Relaxed structures: amorphous Nb63Ta29Ti8 oxide

A learned potential made each cell by melting and quenching, and DFT then relaxed it at 0 K.

A cell of the glass, with its volume free (Nb18O69Ta8Ti2), relaxed in r2SCAN+rVV10:
97
Lattice="11.1615 0 0 0 11.1615 0 0 0 11.1615" pbc="T T T"
Nb 10.739 10.687 0.113
O 3.521 0.454 0.209
O 0.337 4.307 0.292
O 6.158 0.85 0.537
O 0.736 7.352 0.6
O 8.557 5.54 0.657
O 1.351 10.363 0.732
O 6.208 7.601 0.83
Ta 3.17 9.634 1.011
Nb 4.028 2.177 1.137
Nb 7.247 4.051 1.123
O 8.209 2.496 1.286
O 5.417 3.498 1.318
O 10.042 9.454 1.265
Ta 7.644 0.615 1.614
O 2.5 3.107 1.55
Ti 1.037 4.254 2.006
O 4.824 9.882 1.972
O 2.55 8.279 2.219
O 7.709 9.858 2.243
O 2.125 5.709 2.404
O 9.536 0.566 2.548
O 10.835 5.547 2.621
Nb 0.661 7.356 2.602
Ta 6.367 8.406 2.579
O 4.135 1.25 2.742
O 7.544 4.694 2.85
O 4.854 7.206 2.912
O 0.142 2.911 2.995
O 9.964 7.743 3.03
Nb 9.771 9.84 3.216
O 6.646 0.862 3.343
O 0.537 9.407 3.304
Nb 8.968 5.943 3.358
O 7.527 7.279 3.421
Nb 3.318 6.8 3.803
Ta 4.917 10.977 3.874
O 3.145 10.214 4.042
Ta 10.262 1.903 4.159
O 8.496 2.48 4.253
O 1.456 7.243 4.306
O 5.847 9.341 4.258
O 3.829 5.134 4.49
O 10.773 0.031 4.562
O 8.861 9.364 4.721
Ta 1.461 10.334 4.847
O 9.232 5.567 4.995
Nb 6.997 1.721 5.282
O 1.869 0.889 5.41
O 5.547 3.079 5.386
O 3.925 7.726 5.398
O 5.344 0.57 5.513
O 10.907 2.506 5.787
O 8.036 0.302 5.916
O 2.612 3.336 5.969
Nb 4.295 4.256 6.089
O 5.663 5.813 6.325
O 1.584 9.366 6.403
Nb 5.47 7.594 6.516
O 7.24 8.311 6.613
Nb 8.523 9.698 6.643
O 7.648 2.709 6.811
Nb 1.418 2.159 6.862
O 10.172 9.293 7.208
O 0.528 0.474 7.642
O 3.412 5.118 7.645
O 2.873 1.737 8.018
O 5.351 3.69 8.114
O 7.997 5.189 8.129
O 4.983 7.906 8.248
Nb 0.921 9.905 8.179
O 0.682 3.19 8.43
Nb 7.223 3.496 8.423
O 7.907 10.474 8.354
O 5.24 0.471 8.935
O 1.341 7.968 8.891
O 2.442 10.521 9.067
Ti 3.603 0.849 9.423
O 7.403 1.905 9.443
Ta 3.912 4.551 9.36
O 9.276 3.628 9.642
O 10.346 6.17 9.558
O 7.416 7.295 9.7
O 10.774 9.848 9.683
Nb 7.009 0.1 9.756
Nb 8.469 5.808 9.905
O 2.217 5.278 9.962
Nb 10.95 3.139 10.057
O 4.843 5.922 10.126
Ta 0.924 6.651 10.062
Nb 5.573 7.852 10.227
O 3.839 2.774 10.262
O 6.966 4.423 10.335
O 6.111 9.609 10.272
O 10.98 1.451 10.822
O 3.713 8.502 10.846
O 8.554 0.005 11.116

A cell of the glass, with its volume free (Nb18O71Ta8Ti3), relaxed in r2SCAN+rVV10:
100
Lattice="11.2598 0 0 0 11.2598 0 0 0 11.2598" pbc="T T T"
O 8.013 7.081 0.03
Ti 10.436 10.042 0.025
O 0.544 5.508 0.097
O 1.07 10.728 0.097
O 10.957 3.033 0.229
O 3.837 10.999 0.224
O 2.83 8.385 0.297
O 10.152 0.716 0.531
Ti 0.766 1.332 0.492
Nb 5.64 10.914 0.991
O 7.747 2.337 1.201
O 7.171 4.848 1.152
Nb 5.954 3.182 1.299
O 5.27 9.091 1.272
O 9.919 9.157 1.415
Nb 4.271 7.472 1.542
O 5.298 1.43 1.714
O 1.786 2.027 1.756
O 2.78 6.08 1.84
Nb 0.963 5.93 1.854
Nb 7.943 6.385 1.857
O 9.793 6.308 2.116
O 7.185 10.803 2.396
O 5.788 6.949 2.602
O 0.598 7.621 2.733
O 0.842 4.345 2.794
O 5.465 3.895 3.007
O 3.292 8.36 3.009
O 8.075 8.002 3.056
Nb 10.125 8.21 3.184
Ta 1.584 2.705 3.608
O 7.593 5.634 3.72
O 9.913 10.075 3.837
O 0.344 1.391 3.907
O 3.324 2.242 4.088
Nb 7.867 10.876 4.097
O 4.151 10.884 4.211
O 1.5 10.062 4.324
Ta 6.656 7.464 4.495
Nb 6.385 4.355 4.587
O 6.593 0.916 4.705
Nb 3.342 9.191 4.651
Ti 4.71 1.227 4.84
O 5.037 8.284 4.845
O 9.268 0.841 5.015
O 10.12 7.661 4.962
O 7.304 9.392 4.965
Nb 0.101 10.994 5.012
O 8.026 3.429 5.097
O 1.167 3.649 5.268
O 5.632 5.855 5.295
O 5.355 3.074 5.683
O 2.354 7.909 5.823
O 7.744 7.034 6.039
Nb 8.709 2.147 6.309
O 1.291 0.8 6.352
O 10.255 5.369 6.358
O 11.078 10.011 6.516
O 3.894 9.711 6.634
O 4.446 1.002 6.652
Nb 9.455 7.072 6.745
Ta 0.438 4.246 6.877
O 10.307 2.694 6.961
O 1.665 5.632 7.218
O 8.27 0.528 7.367
O 7.291 2.968 7.543
Nb 5.507 2.528 7.584
Ta 2.059 7.464 7.575
O 0.083 7.595 7.633
O 9.166 8.791 7.654
O 1.561 3.038 8.047
Nb 4.702 10.544 8.012
O 6.498 9.848 8.084
Ta 1.482 1.118 8.16
O 4.518 3.797 8.421
Nb 10.774 9.392 8.428
O 8.88 6.3 8.509
O 3.588 6.73 8.6
O 5.816 0.958 8.707
O 1.786 9.058 8.713
O 0.057 0.037 8.752
O 2.996 0.234 8.81
O 11.039 4.556 8.873
Nb 7.661 11.065 8.962
O 6.279 5.511 9.307
O 4.293 9.408 9.44
O 8.395 1.537 9.748
Nb 4.336 5.385 9.697
O 9.181 10.229 9.774
Ta 7.977 5.718 9.969
Nb 0.899 3.965 10.134
O 1.436 1.967 10.181
O 2.664 4.627 10.168
O 11.055 8.701 10.199
O 8.788 4.107 10.458
Ta 2.71 9.83 10.479
O 6.701 10.949 10.797
O 5.059 3.706 11.117
Ta 9.097 2.34 11.199
O 4.696 6.433 11.246

A cell of the glass, with its volume free (Nb19O74Ta9Ti2), relaxed in r2SCAN+rVV10:
104
Lattice="11.5807 0 0 0 11.5807 0 0 0 11.5807" pbc="T T T"
Ta 6.657 6.067 0.052
O 0.252 1.623 0.199
Nb 10.38 5.725 0.155
O 9.365 1.197 0.284
O 8.573 5.61 0.34
Nb 1.078 7.907 0.608
O 10.781 7.473 0.714
O 3.346 5.069 0.843
O 3.026 0.152 1.179
O 5.904 4.854 1.281
Nb 2.26 2.022 1.461
O 6.831 7.391 1.502
Nb 10.694 0.827 1.63
O 5.065 9.561 1.748
O 10.929 4.96 1.772
O 2.001 9.223 1.794
O 1.35 3.54 1.898
O 10.656 10.617 2.128
O 1.305 6.786 2.163
O 3.815 2.728 2.251
Ta 3.448 10.311 2.296
Nb 4.323 4.608 2.489
O 0.885 1.155 2.776
O 4.631 6.636 2.82
O 10.047 1.886 2.921
Nb 5.756 8.042 2.865
Nb 0.859 5.129 2.985
O 2.712 4.959 3.509
O 9.425 8.453 3.457
O 8.489 11.321 3.63
O 3.646 11.578 3.725
Nb 9.918 10.034 3.88
O 5.401 4.175 4.057
O 4.18 9.033 4.094
O 0.159 3.624 4.271
Nb 11.486 1.857 4.44
O 0.021 6.203 4.429
O 6.777 7.869 4.454
O 0.093 10.934 4.679
O 7.208 2.308 5.112
O 6.236 11.333 5.056
O 1.719 8.453 5.162
Ta 8.118 0.645 5.317
Nb 4.488 0.139 5.417
O 9.862 1.472 5.429
Ti 3.543 7.982 5.443
O 4.53 1.949 5.642
O 4.803 6.696 5.64
Ta 5.807 3.479 5.731
O 9.073 10.399 5.793
O 1.073 1.683 5.917
O 10.927 8.723 5.851
Ta 0.411 7.061 5.979
Nb 6.641 6.831 6.139
Nb 1.072 10.165 6.086
O 2.722 10.932 6.054
O 6.967 4.998 6.238
O 2.143 6.172 6.349
O 8.528 7.361 6.487
O 4.404 4.384 6.808
Nb 9.237 8.973 7.035
O 3.762 8.744 7.055
O 7.735 0.547 7.236
O 10.973 6.061 7.166
O 5.038 11.409 7.43
O 0.413 11.266 7.534
Ti 0.997 1.616 7.746
O 6.399 2.753 7.704
Ta 2.87 4.973 7.693
O 1.157 8.701 7.736
O 2.498 2.949 7.778
O 7.656 9.482 7.848
O 6.193 7.443 7.858
O 9.089 4.335 7.954
Nb 6.311 0.552 8.481
O 11.225 2.579 8.5
O 1.127 4.85 8.585
O 10.286 9.103 8.603
Ta 10.849 4.82 8.69
Ta 7.631 3.622 8.827
O 3.134 6.624 8.764
Nb 3.001 8.631 8.829
O 2.081 1.018 9.151
Nb 6.506 8.819 9.249
Nb 0.183 10.088 9.32
O 2.146 10.155 9.446
Nb 3.331 2.347 9.542
O 5.036 1.643 9.6
O 8.445 2.178 9.65
O 3.542 4.383 9.592
O 4.674 9.084 9.551
O 6.687 10.802 9.707
O 10.858 0.154 9.752
O 10.416 6.231 9.787
O 6.889 4.808 10.043
Nb 10.383 1.876 10.43
O 7.281 7.747 10.469
O 10.573 3.855 10.57
Ta 3.088 5.929 10.799
O 2.628 7.92 10.882
O 4.904 6.53 10.973
O 0.271 9.345 10.997
O 2.745 2.537 11.275
O 1.137 6.073 11.265

A cell of the glass, with its volume free (Nb18O69Ta8Ti2), relaxed in r2SCAN+rVV10:
97
Lattice="11.1374 0 0 0 11.1374 0 0 0 11.1374" pbc="T T T"
Nb 0.134 6.139 0.049
O 7.35 8.018 0.004
O 4.186 7.209 0.081
O 2.78 10.643 0.439
O 8.114 2.511 0.495
Ti 3.247 5.78 0.548
O 0.989 7.995 0.496
Ta 1.037 9.789 0.546
O 10.269 10.262 0.602
Nb 7.215 9.74 1.056
O 5.976 0.526 1.152
Nb 4.344 10.359 1.423
O 1.555 5.522 1.556
O 10.087 5.857 1.641
Nb 7.059 2.003 1.834
O 5.971 3.529 2.006
O 8.251 0.028 2.052
O 8.737 8.649 2.074
O 3.51 8.743 2.146
O 4.167 5.719 2.226
O 7.314 6.069 2.183
O 5.971 9.318 2.324
O 0.69 9.87 2.461
Nb 9.983 10.298 2.679
Nb 9.049 6.872 2.753
O 4.017 0.234 2.941
Ta 5.829 5.25 2.974
O 10.596 0.933 3.078
O 8.195 2.627 3.323
O 10.955 3.725 3.375
Nb 1.337 4.981 3.466
O 10.695 7.386 3.715
Nb 3.822 7.824 3.747
O 2.636 3.925 3.777
Nb 9.874 2.329 4.034
O 2.184 6.914 3.957
O 5.383 6.877 4.107
O 5.681 1.698 4.269
O 8.451 6.188 4.442
O 9.431 9.734 4.355
O 6.004 4.283 4.607
Nb 4.493 0.11 4.809
O 3.853 9.341 4.828
O 6.327 10.388 4.942
O 2.806 0.912 5.231
O 8.958 0.85 5.281
O 0.641 5.35 5.336
Nb 0.528 7.608 5.403
Nb 7.978 10.142 5.665
Nb 5.838 2.816 5.787
O 10.344 2.657 5.869
O 0.668 9.426 6.105
O 7.879 8.337 6.163
Nb 8.318 6.43 6.325
O 10.25 7.308 6.415
O 2.12 7.183 6.507
O 4.908 0.984 6.552
O 7.489 2.637 6.701
O 4.247 3.339 6.688
O 9.442 4.932 6.655
O 1.56 2.967 6.893
Nb 0.1 4.321 6.924
O 6.806 5.47 6.893
Ta 2.976 1.741 6.985
Ta 9.087 1.611 7.132
O 8.023 11.03 7.29
O 2.258 0.04 7.688
O 10.564 0.435 7.912
Nb 0.783 10.091 7.901
O 0.751 5.556 8.081
O 3.524 5.323 8.236
O 10.168 3.103 8.269
Ta 2.337 6.855 8.335
O 8.391 6.721 8.397
O 3.913 7.998 8.66
O 1.285 8.459 8.685
O 6.75 8.671 8.721
O 6.017 3.597 8.82
Ti 7.082 5.191 8.753
O 9.836 9.377 8.801
O 3.399 2.16 8.883
O 8.615 1.488 9.149
Nb 4.224 3.814 9.073
Ta 8.475 8.263 9.527
O 5.939 6.197 9.629
Ta 9.788 0.047 9.899
O 8.272 4.48 9.929
Ta 5.347 8.029 9.854
O 0.648 10.626 9.922
Nb 9.541 3.112 10.122
O 1.899 6.15 10.245
O 9.937 7.137 10.42
O 8.152 10.288 10.432
O 10.906 4.355 10.63
O 10.45 1.575 10.872
O 3.915 4.291 10.875
O 5.405 9.666 10.978

A cell of the glass, with its volume free (Nb18O71Ta8Ti3), relaxed in r2SCAN+rVV10:
100
Lattice="11.0904 0 0 0 11.0904 0 0 0 11.0904" pbc="T T T"
O 9.648 1.144 0.043
O 4.547 1.244 0.131
O 10.774 3.622 0.348
O 10.575 7.205 0.284
Nb 2.97 5.68 0.506
Nb 6.889 8.878 0.616
O 0.177 10.125 0.566
O 5.101 9.29 0.872
O 0.951 1.332 1.015
O 5.807 3.619 1.228
O 1.25 5.428 1.161
O 7.211 10.945 1.244
O 2.819 10.272 1.328
Nb 10.417 2.351 1.7
O 8.523 2.677 1.887
O 3.838 5.969 2.174
Nb 1.218 10.657 2.244
O 7.412 8.217 2.268
O 0.955 8.731 2.519
O 7.329 5.36 2.691
O 10.482 0.601 2.828
Nb 7.032 3.46 2.755
Ti 6.632 0.152 2.974
O 2.548 1.022 3.069
O 6.014 1.765 3.051
O 10.991 3.353 3.137
O 9.428 6.741 3.537
Ta 0.053 7.597 3.723
O 0.858 5.901 3.831
Ta 7.57 6.901 3.791
O 5.376 10.136 3.759
O 5.388 4.184 3.94
Nb 4.051 5.325 3.925
O 5.515 7.27 3.909
O 9.868 9.2 3.916
O 2.686 4.041 3.98
O 8.047 0.184 4.141
O 7.828 3.245 4.449
O 2.947 8.371 4.411
O 1.039 10.655 4.415
Ti 0.961 4.131 4.513
Nb 9.828 10.919 4.501
Nb 4.661 8.733 4.75
Nb 2.491 1.084 4.87
O 1.231 2.314 5.305
O 7.208 5.686 5.392
O 0.548 8.116 5.446
O 7.734 8.162 5.351
O 3.984 2.087 5.738
O 4.024 6.156 5.656
O 3.365 10.491 5.694
O 10.04 1.116 5.97
O 9.675 3.878 5.996
Nb 1.816 9.368 6.104
Ta 7.731 4.001 6.185
O 0.971 4.895 6.256
O 9.798 6.763 6.61
O 9.648 9.796 6.57
O 5.145 8.43 6.67
O 7.065 2.299 6.817
O 5.711 4.363 6.949
Ta 8.638 8.297 7.015
O 1.012 10.723 7.049
Nb 5.195 2.345 7.123
Ta 5.32 6.279 7.055
Nb 10.467 5.125 7.167
O 5.295 0.361 7.424
O 2.43 8.168 7.398
Nb 10.339 0.493 7.719
O 7.008 6.89 7.872
O 7.346 9.445 7.882
O 8.426 4.776 7.963
Nb 5.587 9.842 8.181
O 4.197 6.367 8.446
O 8.619 0.598 8.64
O 4.536 2.632 8.787
O 0.161 1.645 8.854
O 10.946 4.837 8.94
O 9.433 7.883 8.914
O 10.738 10.326 9.226
Nb 2.665 7.607 9.26
O 3.997 9.321 9.287
Ta 7.604 5.813 9.507
O 6.264 4.636 9.845
O 1.175 8.469 9.787
O 1.775 5.97 9.879
O 6.133 10.464 9.957
O 2.33 0.108 10.063
Ti 0.601 0.539 10.388
Ta 8.033 0.537 10.449
O 6.954 2.05 10.362
Nb 10.34 8.765 10.355
O 9.01 5.382 10.638
O 6.948 7.377 10.573
Nb 5.262 3.002 10.684
Nb 10.996 5.369 10.773
O 8.576 9.61 10.803
O 3.639 4.095 10.914
O 3.623 7.334 10.929
Ta 3.967 10.584 10.922

A cell of the glass, with its volume free (Nb17O69Ta9Ti2), relaxed in r2SCAN+rVV10:
97
Lattice="11.4106 0 0 0 11.4106 0 0 0 11.4106" pbc="T T T"
O 8.072 0.181 0.13
Ti 11.121 9.201 0.064
O 5.901 5.087 0.232
O 7.361 2.985 0.304
O 0.432 3.24 0.33
O 2.797 5.845 0.338
O 9.459 4.569 0.614
O 7.67 7.064 0.644
O 4.876 7.611 0.63
Nb 2.688 10.566 0.583
O 2.677 1.133 0.767
O 0.88 10.4 0.972
O 3.097 3.463 1.08
Nb 6.74 0.95 1.212
Nb 6.062 6.514 1.515
O 11.284 7.944 1.523
Ta 8.386 3.571 1.895
O 3.716 10.291 2.017
O 0.621 5.076 2.241
Nb 2.888 5.239 2.203
O 6.255 10.94 2.241
O 4.876 1.605 2.412
Ti 3.128 2.102 2.435
O 7.734 1.883 2.523
O 4.646 5.479 2.528
O 7.437 4.972 2.63
O 1.045 1.784 2.829
O 9.979 3.303 2.888
O 2.215 6.835 2.985
Ta 0.247 6.893 2.95
Nb 0.356 3.506 3.409
O 2.566 3.7 3.444
O 9.873 6.336 3.442
O 6.543 7.167 3.352
O 2.982 0.597 3.716
Nb 4.79 11.238 3.673
O 5.193 9.456 4.127
Nb 8.192 6.114 4.234
O 10.938 11.162 4.224
Nb 0.969 0.622 4.511
O 0.321 7.98 4.534
O 6.07 0.826 4.779
O 0.416 4.75 4.884
O 0.064 2.375 5.064
Nb 6.037 8.094 5.149
O 8.24 4.76 5.291
O 7.838 7.594 5.466
O 1.627 10.228 5.522
O 4.93 6.751 5.634
O 4.111 11.137 5.795
Nb 1.245 8.364 6.106
O 2.495 7.038 6.2
O 1.853 1.189 6.261
Ta 5.304 1.008 6.515
O 4.716 2.791 6.583
Ta 0.434 3.748 6.602
O 5.464 8.821 6.879
O 2.213 3.838 7.05
Nb 2.404 11.122 7.209
O 11.185 5.269 7.442
Nb 4.086 7.598 7.386
O 0.086 7.878 7.465
O 2.808 9.132 7.466
O 11.134 2.334 7.771
O 4.266 5.615 7.83
O 6.358 0.544 7.976
Ta 3.931 3.852 8.002
O 3.866 0.647 8.122
O 0.755 10.998 8.105
O 9.165 0.118 8.634
Ta 0.282 6.573 8.944
Ta 10.976 0.866 9.039
O 5.628 3.505 9.04
O 8.333 8.731 9.056
O 2.147 6.752 9.186
O 4.557 7.752 9.233
O 8.593 3.921 9.487
Nb 5.263 0.023 9.623
O 3.014 3.447 9.609
O 7.138 6.079 9.603
O 0.46 4.78 9.794
O 9.879 6.236 9.878
O 1.239 1.261 10.011
O 6.547 10.224 10.038
O 0.122 8.123 10.123
Nb 8.629 10.42 10.055
Ta 6.86 4.229 10.199
O 10.161 2.105 10.288
Ta 8.393 7.307 10.281
O 3.7 10.626 10.312
O 10.596 10.763 10.423
Nb 10.286 3.965 10.454
Nb 3.38 7.29 10.706
O 5.528 1.204 11.006
Nb 1.988 2.658 11.032
O 2.406 8.652 11.342
O 9.229 8.956 11.355
